Relaxed surfaces of Mn3Ir4Os2 (I4/mmm)

Miller indices refer to the conventional cell with roughly a = 2.7 Å, c = 33.5 Å. A slab's termination, or an adsorbate's site, needn't be the most stable one. Unless it was free, the lattice is the bulk crystal's, which may come from another functional.

A (109) slab (40 Ir, 30 Mn and 20 Os atoms), relaxed in r2SCAN:
90
Lattice="5.4547 0 0 -1.3594 20.6878 0 0 0 23.2464" pbc="T T F"
Mn 1.361 10.964 7.123
Mn 4.088 10.964 7.123
Mn 1.358 15.56 7.071
Mn 4.085 15.56 7.071
Mn 1.363 6.398 7.226
Mn 4.091 6.398 7.226
Ir -0.003 13.267 7.208
Ir 2.725 13.267 7.208
Ir 0 17.919 7.246
Ir 2.727 17.919 7.246
Ir -0.002 8.688 7.293
Ir 2.725 8.688 7.293
Os 1.366 20.173 7.334
Os 4.093 20.173 7.334
Os 1.359 1.795 7.42
Os 4.087 1.795 7.42
Ir -0.001 4.083 7.358
Ir 2.726 4.083 7.358
Mn 1.361 13.921 9.314
Mn 4.089 13.921 9.314
Mn 1.361 9.38 9.399
Mn 4.089 9.38 9.399
Ir -0.003 11.644 9.364
Ir 2.725 11.644 9.364
Ir 0.001 16.223 9.385
Ir 2.728 16.223 9.385
Os 1.363 18.555 9.406
Os 4.091 18.555 9.406
Os 1.358 0.181 9.465
Os 4.085 0.181 9.465
Ir -0.004 2.518 9.53
Ir 2.723 2.518 9.53
Mn 1.36 4.841 9.473
Mn 4.088 4.841 9.473
Ir -0.002 7.108 9.473
Ir 2.725 7.108 9.473
Mn 1.361 12.275 11.512
Mn 4.089 12.275 11.512
Ir -0.002 14.593 11.549
Ir 2.725 14.593 11.549
Mn 1.36 7.744 11.623
Mn 4.088 7.744 11.623
Ir -0.002 10.013 11.581
Ir 2.726 10.013 11.581
Os 1.362 16.927 11.581
Os 4.089 16.927 11.581
Ir -0.004 0.895 11.697
Ir 2.723 0.895 11.697
Mn 1.36 3.213 11.734
Mn 4.087 3.213 11.734
Ir -0.005 5.475 11.665
Ir 2.722 5.475 11.665
Os -0.001 19.249 11.666
Os 2.727 19.249 11.666
Ir -0.003 12.969 13.717
Ir 2.725 12.969 13.717
Mn 1.359 6.108 13.847
Mn 4.087 6.108 13.847
Ir -0.004 8.379 13.774
Ir 2.723 8.379 13.774
Mn 1.36 10.646 13.773
Mn 4.088 10.646 13.773
Os 1.363 15.307 13.781
Os 4.09 15.307 13.781
Os -0.002 17.621 13.841
Os 2.725 17.621 13.841
Mn 1.359 1.567 13.932
Mn 4.087 1.567 13.932
Ir -0.004 3.843 13.882
Ir 2.723 3.843 13.882
Ir 1.36 19.952 13.861
Ir 4.088 19.952 13.861
Os 1.362 13.693 15.827
Os 4.089 13.693 15.827
Ir -0.005 11.405 15.889
Ir 2.722 11.405 15.889
Os -0.005 16.002 15.913
Os 2.723 16.002 15.913
Ir -0.004 2.22 16.038
Ir 2.723 2.22 16.038
Ir -0.005 6.8 15.953
Ir 2.723 6.8 15.953
Mn 1.357 9.09 16.021
Mn 4.085 9.09 16.021
Ir 1.361 18.257 16.001
Ir 4.089 18.257 16.001
Mn 1.36 4.523 16.124
Mn 4.087 4.523 16.124
Mn 0.003 20.616 16.175
Mn 2.731 20.616 16.175

A (107) slab (40 Ir, 30 Mn and 20 Os atoms), relaxed in r2SCAN with the first 34 atoms held:
90
Lattice="5.4547 0 0 1.367 19.1958 0 0 0 25.9523" pbc="T T F"
Ir 2.727 16.023 10.822
Ir 5.455 16.023 10.822
Mn 1.363 13.771 11.103
Mn 4.091 13.771 11.103
Ir 2.726 11.519 11.384
Ir 5.454 11.519 11.384
Mn 1.362 9.265 11.664
Mn 4.09 9.265 11.664
Ir 2.725 6.974 11.922
Ir 5.453 6.974 11.922
Os 1.361 4.649 12.162
Os 4.089 4.649 12.162
Os 2.725 2.34 12.41
Os 5.452 2.34 12.41
Ir 1.36 0.015 12.649
Ir 4.088 0.015 12.649
Mn 1.363 16.92 12.908
Mn 4.091 16.92 12.908
Ir 2.726 14.666 13.188
Ir 5.454 14.666 13.188
Mn 1.362 12.415 13.469
Mn 4.09 12.415 13.469
Ir 2.725 10.163 13.75
Ir 5.453 10.163 13.75
Mn 1.361 7.909 14.03
Mn 4.089 7.909 14.03
Ir 2.725 5.618 14.289
Ir 5.452 5.618 14.289
Os 1.36 3.293 14.528
Os 4.088 3.293 14.528
Os 2.724 0.984 14.776
Os 5.451 0.984 14.776
Ir 2.726 17.855 15.015
Ir 5.454 17.855 15.015
Ir 2.727 9.573 7.278
Ir 5.455 9.573 7.278
Os 1.363 7.335 7.565
Os 4.091 7.335 7.565
Os 2.727 5.048 7.773
Os 5.454 5.048 7.773
Ir 1.363 2.793 7.958
Ir 4.09 2.793 7.958
Mn 2.723 0.453 8.079
Mn 5.45 0.453 8.079
Ir 2.727 17.407 8.497
Ir 5.455 17.407 8.497
Mn 1.363 15.124 8.673
Mn 4.09 15.124 8.673
Ir 2.727 12.896 9.056
Ir 5.454 12.896 9.056
Mn 1.364 10.651 9.229
Mn 4.091 10.651 9.229
Ir 2.726 8.315 9.577
Ir 5.454 8.315 9.577
Os 1.362 5.985 9.797
Os 4.089 5.985 9.797
Os 2.727 3.686 10.032
Os 5.454 3.686 10.032
Ir 1.364 1.371 10.3
Ir 4.091 1.371 10.3
Mn 1.365 18.279 10.519
Mn 4.092 18.279 10.519
Mn 1.361 15.55 15.304
Mn 4.089 15.55 15.304
Ir 2.725 13.296 15.542
Ir 5.452 13.296 15.542
Mn 1.362 11.049 15.85
Mn 4.089 11.049 15.85
Ir 2.725 8.799 16.11
Ir 5.452 8.799 16.11
Mn 1.364 6.544 16.397
Mn 4.091 6.544 16.397
Ir 2.723 4.17 16.693
Ir 5.451 4.17 16.693
Os 1.361 1.909 16.804
Os 4.088 1.909 16.804
Os 1.363 18.825 17.014
Os 4.091 18.825 17.014
Ir 2.723 16.545 17.33
Ir 5.451 16.545 17.33
Mn 1.359 14.256 17.695
Mn 4.087 14.256 17.695
Ir 2.725 11.971 17.874
Ir 5.452 11.971 17.874
Mn 1.362 9.732 18.256
Mn 4.09 9.732 18.256
Ir 2.728 7.444 18.437
Ir 5.455 7.444 18.437
Mn 1.361 5.226 18.677
Mn 4.088 5.226 18.677

A (105) slab (40 Ir, 30 Mn and 20 Os atoms), relaxed in r2SCAN:
90
Lattice="5.4547 0 0 -1.3613 17.9958 0 0 0 26.7733" pbc="T T F"
Mn 0.004 3.363 7.273
Mn 2.731 3.363 7.273
Ir -0.001 11.307 7.659
Ir 2.727 11.307 7.659
Ir 1.361 1.181 7.777
Ir 4.088 1.181 7.777
Os 1.364 9.128 8.235
Os 4.091 9.128 8.235
Mn 1.365 16.929 8.254
Mn 4.092 16.929 8.254
Os -0.002 6.904 8.711
Os 2.725 6.904 8.711
Ir 0.001 14.759 8.919
Ir 2.728 14.759 8.919
Ir 1.365 4.666 9.105
Ir 4.092 4.666 9.105
Mn 1.364 12.59 9.459
Mn 4.091 12.59 9.459
Mn -0.001 2.338 9.684
Mn 2.726 2.338 9.684
Ir 0 10.344 10.112
Ir 2.727 10.344 10.112
Ir 1.363 0.133 10.258
Ir 4.09 0.133 10.258
Os 1.363 8.048 10.602
Os 4.091 8.048 10.602
Mn 1.363 15.92 10.798
Mn 4.091 15.92 10.798
Os 0.003 5.814 11.162
Os 2.73 5.814 11.162
Ir -0.001 13.73 11.448
Ir 2.726 13.73 11.448
Ir 1.364 3.537 11.651
Ir 4.091 3.537 11.651
Mn 1.364 11.56 12.068
Mn 4.092 11.56 12.068
Mn -0.001 1.279 12.198
Mn 2.726 1.279 12.198
Ir -0.001 9.311 12.615
Ir 2.726 9.311 12.615
Ir 0 17.07 12.773
Ir 2.727 17.07 12.773
Os 1.362 7.034 13.143
Os 4.089 7.034 13.143
Mn 1.363 14.896 13.387
Mn 4.091 14.896 13.387
Os -0.002 4.761 13.63
Os 2.726 4.761 13.63
Ir -0.001 12.721 14
Ir 2.727 12.721 14
Ir 1.362 2.485 14.158
Ir 4.089 2.485 14.158
Mn 1.361 10.516 14.576
Mn 4.089 10.516 14.576
Mn -0.004 0.236 14.705
Mn 2.724 0.236 14.705
Ir -0.003 8.258 15.122
Ir 2.724 8.258 15.122
Ir 0 16.062 15.325
Ir 2.728 16.062 15.325
Os 1.358 5.982 15.611
Os 4.085 5.982 15.611
Mn 1.363 13.872 15.975
Mn 4.09 13.872 15.975
Os -0.003 3.748 16.172
Os 2.724 3.748 16.172
Ir -0.002 11.663 16.516
Ir 2.725 11.663 16.516
Ir 1.36 1.451 16.662
Ir 4.088 1.451 16.662
Mn 1.362 9.457 17.089
Mn 4.089 9.457 17.089
Mn 1.363 17.201 17.314
Mn 4.09 17.201 17.314
Ir -0.004 7.13 17.668
Ir 2.723 7.13 17.668
Ir -0.002 15.033 17.854
Ir 2.726 15.033 17.854
Os 1.362 4.891 18.062
Os 4.09 4.891 18.062
Os -0.003 2.668 18.538
Os 2.724 2.668 18.538
Mn 1.361 12.863 18.52
Mn 4.089 12.863 18.52
Ir -0.001 10.614 18.996
Ir 2.727 10.614 18.996
Ir 1.361 0.489 19.115
Ir 4.088 0.489 19.115
Mn 1.356 8.433 19.5
Mn 4.084 8.433 19.5

A (001) slab (8 Ir, 6 Mn and 4 Os atoms), relaxed in r2SCAN with the first 6 atoms held:
18
Lattice="3.8564 0 0 0 3.8577 0 0 0 29.2181" pbc="T T F"
Mn 1.928 0 12.634
Mn 0 1.929 12.634
Ir 0 0 14.493
Ir 1.928 1.929 14.493
Os 1.928 0 16.391
Os 0 1.929 16.391
Ir 0 0 7.283
Ir 1.928 1.929 7.283
Mn 1.928 0 8.981
Mn 0 1.929 8.981
Ir 0 0 10.822
Ir 1.928 1.929 10.822
Os 0 0 18.258
Os 1.928 1.929 18.258
Ir 1.928 0 20.177
Ir 0 1.929 20.177
Mn 0 0 21.963
Mn 1.928 1.929 21.963
